Relaxed structures: P63/mmc Hf(0001) on P63/mmc WS2(0001)

1 cell of Hf(0001) on 1 of WS2(0001), with [1-210] along [11-20]; the film is strained by −0.5% and −0.5% in the plane and +0.2% along its normal. The learned potential PET-MAD placed the film on the substrate, for up to three pairs of terminations. DFT then relaxed up to 6 Å on each side of the interface, with the rest of the substrate held and the rest of the film rigid, and the same atoms of each slab alone.

The interface (Hf5S8W4), relaxed in r2SCAN+rVV10:
17
Lattice="3.1674 0 0 -1.5837 2.7431 0 0 0 48" pbc="T T F"
S 1.585 0.913 7.267
W -0.001 1.827 8.829
S 1.584 0.914 10.391
S 0 1.829 13.444
W 1.584 0.914 15.006
S 0 1.829 16.568
S 1.584 0.914 19.654
W 0 1.829 21.215
S 1.584 0.914 22.777
S 0.029 1.827 25.837
W 1.613 0.912 27.377
S 0.026 1.829 29.068
Hf 1.61 0.914 30.85
Hf 0.011 0.009 33.325
Hf 1.586 0.929 35.841
Hf 0.003 0.013 38.406
Hf 1.585 0.925 40.834

The strained slab of P63/mmc Hf(0001) alone (Hf5), relaxed in r2SCAN+rVV10:
5
Lattice="3.1674 0 0 -1.5837 2.7431 0 0 0 23.04" pbc="T T F"
Hf 1.638 0.9 6.578
Hf -1.547 2.738 8.947
Hf 1.611 0.916 11.516
Hf 0.029 0.001 14.081
Hf 1.61 0.913 16.509
